Relaxed structures from a DFT study of CH3C(CH3)CH3 adsorbed on Ru(10-11)

They can include metastable forms and reference structures, such as a clean host or a free molecule. Learned potentials proposed many of the starting structures, and made any amorphous part.

A slab (C4H9Ru56), relaxed in rev-vdW-DF2 with the first 28 atoms held:
69
Lattice="9.7555 0 0 -4.8777 9.4871 0 0 0 22.5" pbc="T T F"
Ru 3.493 0 6
Ru 8.371 1.355 6
Ru 3.493 2.711 6
Ru -1.385 4.066 6
Ru 3.493 5.421 6
Ru -1.385 6.777 6
Ru 3.493 8.132 6
Ru 0.866 0 6.343
Ru 5.743 1.355 6.343
Ru 0.866 2.711 6.343
Ru 5.744 4.066 6.343
Ru 0.866 5.421 6.343
Ru 5.744 6.777 6.343
Ru 0.866 8.132 6.343
Ru 7.241 0 8.058
Ru 2.363 1.355 8.058
Ru 7.241 2.711 8.058
Ru 2.363 4.066 8.058
Ru -2.515 5.421 8.058
Ru 2.363 6.777 8.058
Ru -2.515 8.132 8.058
Ru 4.614 0 8.401
Ru -0.264 1.355 8.401
Ru 4.614 2.711 8.401
Ru -0.264 4.066 8.401
Ru 4.614 5.421 8.401
Ru -0.264 6.777 8.401
Ru 4.614 8.132 8.401
Ru 6.106 1.36 10.144
Ru 1.225 8.143 10.143
Ru 1.226 0.007 10.17
Ru 1.223 2.716 10.156
Ru 6.097 4.075 10.154
Ru 1.221 5.431 10.152
Ru 6.103 6.787 10.168
Ru 8.368 0.001 10.491
Ru 3.474 1.366 10.47
Ru 8.353 2.721 10.483
Ru 3.471 4.074 10.486
Ru -1.41 5.428 10.493
Ru 3.488 6.786 10.491
Ru -1.412 8.143 10.488
Ru 5.004 0.009 12.142
Ru 0.135 1.38 12.142
Ru 5.002 2.704 12.138
Ru 4.999 5.405 12.146
Ru 0.145 6.788 12.134
Ru 0.125 4.079 12.151
Ru 4.997 8.128 12.178
Ru 7.218 1.362 12.42
Ru 2.344 2.732 12.426
Ru 7.217 4.051 12.428
Ru 2.34 5.422 12.427
Ru -2.498 6.746 12.448
Ru 2.326 8.143 12.415
Ru -2.488 9.479 12.524
H 4.832 8.228 14.269
H -2.708 6.853 14.463
C -2.891 9.076 14.606
H -0.011 0.502 14.696
H -1.165 7.741 14.892
C -4.386 9.024 14.872
C -2.257 7.748 15.001
H 2.18 1.707 15.144
H 3.715 0.798 15.213
C 2.632 0.732 15.393
H 5.152 8.713 15.917
H -2.502 7.489 16.055
H 2.48 0.566 16.481

A slab (C4H9Ru56), relaxed in rev-vdW-DF2 with the first 28 atoms held:
69
Lattice="9.7555 0 0 -4.8777 9.4871 0 0 0 22.5" pbc="T T F"
Ru 3.493 0 6
Ru 8.371 1.355 6
Ru 3.493 2.711 6
Ru -1.385 4.066 6
Ru 3.493 5.421 6
Ru -1.385 6.777 6
Ru 3.493 8.132 6
Ru 0.866 0 6.343
Ru 5.743 1.355 6.343
Ru 0.866 2.711 6.343
Ru 5.744 4.066 6.343
Ru 0.866 5.421 6.343
Ru 5.744 6.777 6.343
Ru 0.866 8.132 6.343
Ru 7.241 0 8.058
Ru 2.363 1.355 8.058
Ru 7.241 2.711 8.058
Ru 2.363 4.066 8.058
Ru -2.515 5.421 8.058
Ru 2.363 6.777 8.058
Ru -2.515 8.132 8.058
Ru 4.614 0 8.401
Ru -0.264 1.355 8.401
Ru 4.614 2.711 8.401
Ru -0.264 4.066 8.401
Ru 4.614 5.421 8.401
Ru -0.264 6.777 8.401
Ru 4.614 8.132 8.401
Ru 6.102 1.362 10.143
Ru 1.231 8.145 10.146
Ru 1.226 0.009 10.169
Ru 1.224 2.717 10.168
Ru 6.098 4.074 10.152
Ru 1.221 5.43 10.152
Ru 6.103 6.788 10.156
Ru 8.37 0.01 10.491
Ru 3.464 1.354 10.489
Ru -1.39 2.715 10.491
Ru 3.466 4.068 10.492
Ru -1.404 5.424 10.487
Ru 3.474 6.78 10.482
Ru -1.4 8.132 10.472
Ru 5.007 0.004 12.141
Ru 5.025 2.711 12.133
Ru 0.122 4.094 12.149
Ru 5.004 5.42 12.146
Ru 0.122 6.797 12.141
Ru 5.018 8.119 12.143
Ru 0.115 1.372 12.173
Ru 7.205 1.359 12.415
Ru 2.376 2.752 12.449
Ru 7.219 4.079 12.429
Ru 2.338 5.45 12.425
Ru -2.532 6.768 12.428
Ru 2.343 8.139 12.422
Ru 2.386 0.022 12.522
H -0.051 1.231 14.306
H 2.137 2.657 14.459
C 2 0.43 14.607
H 4.903 8.96 14.722
C 0.509 0.449 14.9
H 3.703 1.798 14.875
C 2.612 1.771 14.993
H -2.627 7.803 15.141
H -1.111 8.746 15.184
C -2.192 8.789 15.381
H 0.306 0.742 15.953
H 2.373 2.029 16.047
H -2.331 8.952 16.471

A slab (C4H9Ru56), relaxed in rev-vdW-DF2 with the first 28 atoms held:
69
Lattice="9.7555 0 0 -4.8777 9.4871 0 0 0 22.5" pbc="T T F"
Ru 3.493 0 6
Ru 8.371 1.355 6
Ru 3.493 2.711 6
Ru -1.385 4.066 6
Ru 3.493 5.421 6
Ru -1.385 6.777 6
Ru 3.493 8.132 6
Ru 0.866 0 6.343
Ru 5.743 1.355 6.343
Ru 0.866 2.711 6.343
Ru 5.744 4.066 6.343
Ru 0.866 5.421 6.343
Ru 5.744 6.777 6.343
Ru 0.866 8.132 6.343
Ru 7.241 0 8.058
Ru 2.363 1.355 8.058
Ru 7.241 2.711 8.058
Ru 2.363 4.066 8.058
Ru -2.515 5.421 8.058
Ru 2.363 6.777 8.058
Ru -2.515 8.132 8.058
Ru 4.614 0 8.401
Ru -0.264 1.355 8.401
Ru 4.614 2.711 8.401
Ru -0.264 4.066 8.401
Ru 4.614 5.421 8.401
Ru -0.264 6.777 8.401
Ru 4.614 8.132 8.401
Ru 6.082 4.075 10.1
Ru 6.104 6.78 10.15
Ru 1.223 0.007 10.153
Ru 6.115 1.371 10.16
Ru 1.225 2.727 10.164
Ru 1.228 5.419 10.165
Ru 1.222 8.144 10.154
Ru 8.35 0.012 10.492
Ru 3.475 1.359 10.477
Ru 8.342 2.738 10.514
Ru 3.49 4.072 10.48
Ru -1.402 5.412 10.506
Ru 3.466 6.79 10.481
Ru -1.399 8.134 10.481
Ru 5.006 0.006 12.141
Ru 0.165 1.347 12.131
Ru 5.025 2.732 12.124
Ru 5.051 5.414 12.128
Ru 0.143 6.789 12.138
Ru 5.013 8.132 12.144
Ru 0.149 4.071 12.196
Ru 2.388 2.711 12.427
Ru 2.384 5.437 12.428
Ru -2.527 6.804 12.425
Ru 2.347 8.132 12.428
Ru -2.524 9.48 12.427
Ru 7.248 1.347 12.461
Ru 7.236 4.08 12.565
H 0.095 3.559 14.218
H 8.099 1.55 14.34
C 7.676 3.708 14.638
H -0.472 5.181 14.83
H 6.383 1.95 14.893
C -0.636 4.097 14.901
C 7.444 2.239 14.962
H 5.672 4.339 15.272
H -2.88 5.652 15.269
C 6.728 4.579 15.467
H -0.292 3.762 15.904
H 7.78 1.981 15.989
H 6.921 4.408 16.547

A slab (C4H9Ru56), relaxed in rev-vdW-DF2 with the first 28 atoms held:
69
Lattice="9.7555 0 0 -4.8777 9.4871 0 0 0 22.5" pbc="T T F"
Ru 3.493 0 6
Ru 8.371 1.355 6
Ru 3.493 2.711 6
Ru -1.385 4.066 6
Ru 3.493 5.421 6
Ru -1.385 6.777 6
Ru 3.493 8.132 6
Ru 0.866 0 6.343
Ru 5.743 1.355 6.343
Ru 0.866 2.711 6.343
Ru 5.744 4.066 6.343
Ru 0.866 5.421 6.343
Ru 5.744 6.777 6.343
Ru 0.866 8.132 6.343
Ru 7.241 0 8.058
Ru 2.363 1.355 8.058
Ru 7.241 2.711 8.058
Ru 2.363 4.066 8.058
Ru -2.515 5.421 8.058
Ru 2.363 6.777 8.058
Ru -2.515 8.132 8.058
Ru 4.614 0 8.401
Ru -0.264 1.355 8.401
Ru 4.614 2.711 8.401
Ru -0.264 4.066 8.401
Ru 4.614 5.421 8.401
Ru -0.264 6.777 8.401
Ru 4.614 8.132 8.401
Ru 1.222 2.722 10.146
Ru 6.099 4.085 10.146
Ru 1.236 5.433 10.147
Ru 1.225 0.006 10.157
Ru 6.096 1.361 10.151
Ru 6.125 6.788 10.177
Ru 1.221 8.134 10.152
Ru 8.358 0.014 10.476
Ru 3.468 1.356 10.493
Ru 8.348 2.718 10.485
Ru 3.476 4.069 10.48
Ru -1.396 5.413 10.46
Ru 3.504 6.784 10.487
Ru -1.413 8.134 10.504
Ru 0.119 1.382 12.139
Ru 5.01 2.715 12.144
Ru 0.132 4.079 12.137
Ru 5.02 5.422 12.147
Ru 0.153 6.777 12.129
Ru 4.989 8.153 12.138
Ru 0.15 9.483 12.137
Ru 2.358 0.063 12.448
Ru 7.223 1.363 12.425
Ru 2.34 2.744 12.418
Ru 7.216 4.043 12.42
Ru 2.358 5.426 12.426
Ru 2.348 8.137 12.42
Ru -2.507 6.819 12.657
H -1.513 5.844 13.853
H 1.911 0.174 14.447
C -2.921 7.459 14.682
H 4.716 7.957 14.785
H -1.321 8.949 14.843
C -1.951 6.357 14.887
H 5.06 6.219 14.98
C -2.403 8.845 15.002
C 5.432 7.229 15.21
H -0.99 6.657 15.328
H -2.368 5.466 15.375
H -2.623 9.127 16.051
H 5.417 7.367 16.311

A slab (C4H9Ru56), relaxed in rev-vdW-DF2 with the first 28 atoms held:
69
Lattice="9.7555 0 0 -4.8777 9.4871 0 0 0 22.5" pbc="T T F"
Ru 3.493 0 6
Ru 8.371 1.355 6
Ru 3.493 2.711 6
Ru -1.385 4.066 6
Ru 3.493 5.421 6
Ru -1.385 6.777 6
Ru 3.493 8.132 6
Ru 0.866 0 6.343
Ru 5.743 1.355 6.343
Ru 0.866 2.711 6.343
Ru 5.744 4.066 6.343
Ru 0.866 5.421 6.343
Ru 5.744 6.777 6.343
Ru 0.866 8.132 6.343
Ru 7.241 0 8.058
Ru 2.363 1.355 8.058
Ru 7.241 2.711 8.058
Ru 2.363 4.066 8.058
Ru -2.515 5.421 8.058
Ru 2.363 6.777 8.058
Ru -2.515 8.132 8.058
Ru 4.614 0 8.401
Ru -0.264 1.355 8.401
Ru 4.614 2.711 8.401
Ru -0.264 4.066 8.401
Ru 4.614 5.421 8.401
Ru -0.264 6.777 8.401
Ru 4.614 8.132 8.401
Ru 6.082 1.365 10.098
Ru 6.104 4.069 10.15
Ru 1.226 0.017 10.165
Ru 1.228 2.708 10.165
Ru 1.222 5.433 10.155
Ru 6.101 6.784 10.153
Ru 1.237 8.148 10.16
Ru 8.342 0.028 10.514
Ru 3.49 1.362 10.48
Ru 8.354 2.701 10.507
Ru 3.466 4.079 10.481
Ru -1.399 5.423 10.482
Ru 3.472 6.788 10.492
Ru -1.403 8.136 10.477
Ru 5.027 0.022 12.124
Ru 5.052 2.703 12.127
Ru 0.143 4.079 12.138
Ru 5.013 5.422 12.144
Ru 0.128 6.783 12.142
Ru 5.042 8.123 12.131
Ru 0.148 1.36 12.198
Ru 2.39 -0.001 12.427
Ru 2.385 2.727 12.428
Ru 7.228 4.094 12.426
Ru 2.348 5.423 12.428
Ru -2.524 6.77 12.426
Ru 2.369 8.123 12.46
Ru 7.236 1.371 12.566
H 0.11 0.815 14.188
H 3.191 8.331 14.355
C 7.698 1.014 14.636
H -0.417 2.454 14.802
C -0.603 1.374 14.876
H 1.493 8.775 14.919
C 2.559 9.04 14.978
H 5.717 1.703 15.285
H 6.957 2.983 15.26
C 6.782 1.916 15.468
H -0.245 1.034 15.872
H 2.901 8.788 16.005
H 6.981 1.748 16.548
